Relaxed crystal structures

ZrTiB2C (R3m), relaxed in r2SCAN:
{"group": "R3m", "cell": {"a": 3.142, "c": 18.059}, "sites": [["Ti", "3a", 0, 0, 0.3968], ["Zr", "3a", 0, 0, 0.5897], ["B", "3a", 0, 0, 0.1567], ["B", "3a", 0, 0, 0.8199], ["C", "3a", 0, 0, -0.0001]]}

Ti2B2C (R-3m), relaxed in LDA:
{"group": "R-3m", "cell": {"a": 3.006, "c": 16.852}, "sites": [["Ti", "6c", 0, 0, 0.4033], ["B", "6c", 0, 0, 0.1683], ["C", "3a", 0, 0, 0]]}
